Relaxed surfaces of InScO3 (R-3)

Miller indices refer to the conventional cell with roughly a = 5.4 Å, c = 14.4 Å. A slab's termination, or an adsorbate's site, needn't be the most stable one. Unless it was free, the lattice is the bulk crystal's, which may come from another functional.

A (0001) slab (6 In, 18 O and 6 Sc atoms), relaxed in r2SCAN:
30
Lattice="5.4183 0 0 -2.7092 4.6924 0 0 0 28.6002" pbc="T T F"
In 0 0 8.145
O 1.975 0.079 8.306
O 4.363 1.671 8.306
O 1.79 2.943 8.306
Sc 0 3.128 9.211
Sc 2.709 1.564 9.611
O 0.845 1.704 10.633
O -1.656 3.109 10.633
O 0.811 4.572 10.633
In 0 0 11.593
In 0 3.128 12.213
O 1.625 0.025 13.132
O 4.584 1.395 13.132
O 1.919 3.272 13.132
Sc 2.709 1.564 13.97
Sc 0 0 14.63
O 3.544 0.169 15.468
O 1.084 1.539 15.468
O 3.5 2.984 15.468
In 0 3.128 16.387
In 2.709 1.564 17.008
O -0.811 1.685 17.967
O 1.656 3.148 17.967
O -0.845 4.553 17.967
Sc 0 0 18.989
Sc 0 3.128 19.389
O 0.735 1.485 20.294
O -1.79 3.313 20.294
O 1.055 4.586 20.294
In 2.709 1.564 20.455

A (01-12) slab (6 In, 18 O and 6 Sc atoms), relaxed in r2SCAN:
30
Lattice="5.4183 0 0 0 5.7316 0 0 0 25.1753" pbc="T T F"
O 0.812 3.668 7.508
O 1.807 0.827 7.592
Sc 0.142 1.797 7.909
In 2.595 4.615 7.891
O 4.294 0.181 8.527
O 3.777 2.984 8.573
Sc 2.728 1.407 9.433
In 5.379 4.334 9.456
O 0.827 2.179 9.811
O 1.907 5.1 9.924
O 3.499 1.198 11.361
O 4.567 4.092 11.412
In 5.416 2.023 11.754
Sc 2.706 4.926 11.778
O 1.096 0.422 12.619
O 1.613 3.358 12.557
In 2.712 1.757 13.421
Sc 0.003 4.586 13.397
O 4.628 2.582 13.814
O 3.56 5.419 13.764
O 0.802 4.412 15.251
O 1.883 1.601 15.365
Sc 5.4 2.373 15.742
In 2.749 5.178 15.719
O 4.35 0.796 16.603
O 3.834 3.599 16.648
Sc 2.567 1.983 17.266
In 0.114 4.897 17.285
O 0.902 2.953 17.583
O 1.897 0.112 17.667

A (10-14) slab (8 In, 24 O and 8 Sc atoms), relaxed in r2SCAN:
40
Lattice="5.4183 0 0 0 7.8873 0 0 0 26.2388" pbc="T T F"
O 1.043 6.264 7.584
O 2.013 3.395 8.246
O 3.499 7.514 8.322
Sc 2.539 5.553 8.495
In 2.641 1.415 8.744
Sc 5.361 7 8.954
In 0.123 3.246 9.146
O 0.659 1.105 9.325
O 4.509 5.025 9.351
O 1.589 6.108 10.237
O 3.833 2.243 10.281
O 4.629 7.272 11.148
O 0.84 3.3 11.184
Sc 5.404 1.245 11.442
In 5.4 5.239 11.509
Sc 2.725 2.903 11.924
In 2.696 6.85 11.886
O 1.876 0.896 12.194
O 3.482 4.779 12.295
O 4.324 1.942 13.049
O 1.094 5.946 13.19
O 1.936 3.109 13.944
O 3.542 6.991 14.045
Sc 2.694 4.984 14.315
In 2.722 1.037 14.353
In 0.018 2.648 14.73
Sc 0.014 6.643 14.797
O 0.789 0.615 15.091
O 4.578 4.588 15.054
O 3.829 1.779 16.002
O 1.585 5.644 15.958
O 0.91 2.863 16.887
O 4.76 6.782 16.914
In 5.295 4.641 17.092
Sc 0.058 0.887 17.284
In 2.777 6.472 17.495
Sc 2.879 2.334 17.744
O 1.92 0.374 17.917
O 3.406 4.493 17.993
O 4.376 1.623 18.654

A (10-17) slab (12 In, 36 O and 12 Sc atoms), relaxed in r2SCAN:
60
Lattice="5.4183 0 0 -2.7092 11.9559 0 0 0 27.0712" pbc="T T F"
O -1.624 8.828 7.627
O 0.879 10.157 7.931
In 0.028 11.853 8.527
Sc -0.11 8.43 8.679
Sc 2.731 9.97 8.715
O -1.965 11.92 8.691
O -0.651 6.341 8.949
O 3.674 1.485 9.318
O 1.839 8.197 9.674
O 0.838 2.804 9.897
In 2.883 6.453 9.875
In -0.026 4.616 9.954
O -1.068 9.499 10.205
Sc -0.038 0.901 10.402
O 3.399 4.453 10.572
Sc 2.655 2.501 10.747
O 1.838 10.902 10.714
O 1.155 5.784 11.238
O 1.806 0.658 11.461
In 2.672 9.009 11.614
In -0.034 10.678 11.671
O 3.571 7.034 11.827
O 4.312 1.908 12.035
O 0.777 8.747 12.541
Sc 2.714 5.123 12.617
Sc 0.029 6.844 12.634
O 1.926 3.238 12.701
O -1.639 10.069 13.089
O -0.802 4.936 13.382
In 2.724 1.335 13.538
In -0.015 2.962 13.534
O 0.802 11.317 13.689
O 1.639 6.184 13.982
O 0.783 1.06 14.37
Sc -0.029 9.409 14.437
O -0.777 7.506 14.53
Sc 2.704 11.13 14.454
O 3.815 2.389 15.036
O 1.847 9.219 15.244
In 0.034 5.576 15.401
In 2.746 7.244 15.457
O 0.903 3.639 15.61
O -1.155 10.469 15.833
Sc 0.055 1.796 16.325
O 3.581 5.351 16.358
O 2.019 11.8 16.499
Sc 2.747 3.397 16.669
O 1.068 6.754 16.866
In 0.026 11.637 17.117
O 1.871 1.493 17.174
In 2.536 9.8 17.197
O 3.58 8.056 17.397
O 4.453 2.812 17.753
O 0.651 9.912 18.122
O 1.965 4.333 18.38
Sc 2.687 6.283 18.356
Sc 0.11 7.823 18.392
In -0.028 4.4 18.544
O -0.879 6.096 19.141
O 1.624 7.425 19.444
